Relaxed surfaces of Ag2CrO4 (Pnma)

Miller indices refer to the conventional cell with roughly a = 10.1 Å, b = 7.0 Å, c = 5.5 Å. A slab's termination, or an adsorbate's site, needn't be the most stable one. Unless it was free, the lattice is the bulk crystal's, which may come from another functional.

A (010) slab (16 Ag, 8 Cr and 32 O atoms), relaxed in r2SCAN with the first 22 atoms held:
56
Lattice="5.5099 0 0 0 10.0283 0 0 0 27.8903" pbc="T T F"
O 4.248 1.508 12.406
Cr 2.632 1.83 12.406
O 2.324 3.476 12.406
Ag 5.463 3.656 12.406
O 4.017 6.522 12.406
Cr 0.123 6.844 12.406
O 0.431 8.49 12.406
Ag 2.802 8.67 12.406
O 1.938 1.155 13.749
O 0.817 6.169 13.749
Ag 0 0 14.142
Ag 2.755 5.014 14.142
O 4.693 3.859 14.535
O 3.572 8.873 14.535
Ag 2.708 1.358 15.877
O 5.079 1.538 15.877
Cr 5.387 3.184 15.877
O 1.493 3.506 15.877
Ag 0.047 6.373 15.877
O 3.186 6.552 15.877
Cr 2.878 8.199 15.877
O 1.262 8.52 15.877
O 5.117 2.968 7.565
O 3.148 7.982 7.565
O 3.422 0.534 8.151
Ag 0.242 1.053 8.153
O 4.843 5.548 8.151
Ag 2.513 6.067 8.153
Cr 5.46 4.118 8.686
Cr 2.805 9.132 8.686
O 1.642 4.25 8.854
O 1.113 9.264 8.854
Ag 2.762 2.362 9.253
Ag 5.503 7.376 9.253
O 4.724 3.712 10.132
O 3.541 8.727 10.132
Ag 5.343 0.168 10.886
Ag 2.922 5.182 10.886
O 1.919 1.154 11.052
O 0.836 6.168 11.052
O 4.672 3.857 17.182
O 3.593 8.871 17.182
O 1.946 1.018 17.909
Ag 2.737 4.828 17.908
O 0.809 6.032 17.909
Ag 0.018 9.842 17.908
O 4.394 1.616 19.013
O 3.87 6.63 19.013
Cr 2.746 1.569 19.266
Cr 0.009 6.583 19.266
O 2.19 3.093 19.59
Ag 5.42 3.491 19.622
O 0.565 8.107 19.59
Ag 2.844 8.505 19.622
O 2.431 0.496 20.449
O 0.324 5.511 20.449

A (100) slab (16 Ag, 8 Cr and 32 O atoms), relaxed in r2SCAN:
56
Lattice="5.5099 0 0 0 6.9416 0 0 0 36.3948" pbc="T T F"
O 3.031 1.735 7.37
Cr 2.623 1.735 8.885
Ag 1.861 5.206 9.155
O 1.71 0.348 9.25
O 1.71 3.123 9.25
O 3.993 1.735 9.813
Ag 0.002 3.48 10.664
Ag 0.002 6.932 10.664
O 3.586 3.878 11.744
O 3.586 6.535 11.744
Ag 2.832 1.735 12.054
O 1.272 5.206 12.157
O 0.522 1.735 12.269
Cr 2.905 5.206 12.443
Cr 0.175 1.735 13.898
O 3.246 5.206 14.082
O 4.059 1.735 14.172
Ag 0.096 5.206 14.336
O 0.849 0.389 14.587
O 0.849 3.082 14.587
Ag 2.811 3.489 15.674
Ag 2.811 6.924 15.674
O 4.717 3.863 16.864
O 4.717 6.549 16.864
Ag 0.004 1.735 17.079
O 2.378 1.735 17.219
O 1.524 5.206 17.184
Cr 5.421 5.206 17.528
Cr 2.667 1.735 18.867
O 4.279 1.735 19.21
O 5.133 5.206 19.176
Ag 2.759 5.206 19.315
O 1.962 0.393 19.531
O 1.962 3.078 19.531
Ag 0.056 0.018 20.721
Ag 0.056 3.453 20.721
O 3.604 3.86 21.808
O 3.604 6.552 21.808
Ag 2.851 1.735 22.058
O 1.304 5.206 22.222
O 0.491 1.735 22.312
Cr 2.93 5.206 22.497
Cr 0.15 1.735 23.952
O 3.276 5.206 24.126
O 4.027 1.735 24.237
Ag 0.077 5.206 24.341
O 0.831 0.407 24.651
O 0.831 3.064 24.651
Ag 2.757 0.009 25.731
Ag 2.757 3.462 25.731
O 1.238 5.206 26.582
O 4.465 3.819 27.145
O 4.465 6.593 27.145
Ag 4.616 1.735 27.24
Cr 5.378 5.206 27.51
O 0.276 5.206 29.025

A (001) slab (16 Ag, 8 Cr and 32 O atoms), relaxed in r2SCAN:
56
Lattice="6.9416 0 0 0 10.0283 0 0 0 25.6508" pbc="T T F"
O 5.206 1.73 7.124
O 0.39 8.663 7.98
O 3.081 8.663 7.98
O 1.735 6.333 8.44
Ag 5.206 8.874 8.44
Cr 5.206 1.983 8.683
Cr 1.735 8.014 8.655
Ag 0.06 4.935 8.815
Ag 3.411 4.935 8.815
Ag 1.735 1.022 8.924
O 5.206 3.671 9.011
O 3.865 1.274 9.37
O 6.547 1.274 9.37
O 1.735 3.497 9.94
O 1.735 8.425 10.258
O 3.876 6.225 10.749
O 6.536 6.225 10.749
O 5.206 8.567 11.017
Ag 3.497 0.033 11.391
Ag 6.916 0.033 11.391
Cr 5.206 6.936 11.411
Ag 5.206 3.776 11.46
Ag 1.735 6.341 11.491
Cr 1.735 3.173 11.557
O 1.735 1.509 11.81
O 0.402 3.845 12.257
O 3.069 3.845 12.257
O 5.206 1.639 12.614
O 5.206 6.653 13.037
O 0.402 8.859 13.394
O 3.069 8.859 13.394
O 1.735 6.523 13.841
Cr 1.735 8.187 14.094
Ag 1.735 1.327 14.16
Cr 5.206 1.922 14.239
Ag 5.206 8.79 14.191
Ag 3.497 5.047 14.26
Ag 6.916 5.047 14.26
O 5.206 3.553 14.633
O 3.876 1.211 14.902
O 6.536 1.211 14.902
O 1.735 3.41 15.393
O 1.735 8.512 15.711
O 3.865 6.288 16.281
O 6.547 6.288 16.281
O 5.206 8.685 16.64
Ag 1.735 6.037 16.727
Ag 0.06 9.949 16.836
Ag 3.411 9.949 16.836
Cr 1.735 3 16.996
Cr 5.206 6.998 16.968
O 1.735 1.319 17.211
Ag 5.206 3.86 17.211
O 0.39 3.648 17.671
O 3.081 3.648 17.671
O 5.206 6.744 18.527

A (101) slab (24 Ag, 12 Cr and 48 O atoms), relaxed in r2SCAN:
84
Lattice="6.9416 0 0 0 11.4423 0 0 0 32.9564" pbc="T T F"
O 1.735 6.281 7.119
O 1.735 3.984 8.35
Cr 1.735 5.598 8.533
O 5.206 3.421 8.879
Ag 5.206 5.904 9.118
O 0.346 6.075 9.407
O 3.125 6.075 9.407
Ag 1.735 2.437 9.892
Cr 5.206 2.632 10.259
O 3.831 1.674 10.378
O 6.582 1.674 10.378
O 5.206 3.797 11.473
Ag 0.047 5.525 11.519
Ag 3.424 5.525 11.519
Ag 3.651 0.051 11.814
Ag 6.761 0.051 11.814
O 1.735 3.692 12.074
O 1.735 7.191 12.304
O 0.359 9.5 12.556
O 3.112 9.5 12.556
O 1.735 1.074 12.88
Cr 1.735 8.654 13.013
Ag 5.206 9.161 13.191
Cr 1.735 2.673 13.362
O 5.206 0.798 13.634
Ag 5.206 3.235 13.669
O 3.866 5.801 13.732
O 6.547 5.801 13.732
O 0.398 2.963 14.296
O 3.072 2.963 14.296
Ag 1.735 5.64 14.466
Cr 5.206 6.117 14.654
O 1.735 8.459 14.651
Ag 1.735 11.274 14.872
O 5.206 7.726 15.097
Cr 5.206 0.191 15.171
O 3.862 10.688 15.358
O 6.551 10.688 15.358
O 5.206 5.128 15.971
O 5.206 1.405 16.316
Ag 0 3.068 16.478
Ag 3.471 3.068 16.478
Ag 0 8.789 16.478
Ag 3.471 8.789 16.478
O 1.735 4.731 16.64
O 1.735 1.008 16.985
O 0.391 6.89 17.599
O 3.08 6.89 17.599
Cr 1.735 5.944 17.786
O 1.735 9.853 17.859
Ag 5.206 6.304 18.085
Cr 1.735 0.019 18.302
O 5.206 9.12 18.306
Ag 5.206 0.496 18.491
O 3.869 3.173 18.661
O 6.543 3.173 18.661
O 0.395 0.335 19.224
O 3.076 0.335 19.224
Ag 1.735 2.9 19.287
O 1.735 5.338 19.323
Cr 5.206 3.463 19.594
Ag 1.735 8.417 19.766
Cr 5.206 8.924 19.943
O 5.206 5.062 20.077
O 3.829 8.078 20.4
O 6.583 8.078 20.4
O 5.206 10.387 20.652
O 5.206 2.444 20.882
Ag 0.181 6.085 21.142
Ag 3.29 6.085 21.142
Ag 3.518 0.61 21.437
Ag 6.895 0.61 21.437
O 1.735 2.339 21.483
O 0.36 4.462 22.578
O 3.111 4.462 22.578
Cr 1.735 3.504 22.697
Ag 5.206 3.699 23.065
O 3.817 0.061 23.55
O 6.596 0.061 23.55
Ag 1.735 0.232 23.839
O 1.735 2.715 24.078
Cr 5.206 0.538 24.424
O 5.206 2.152 24.607
O 5.206 11.297 25.837
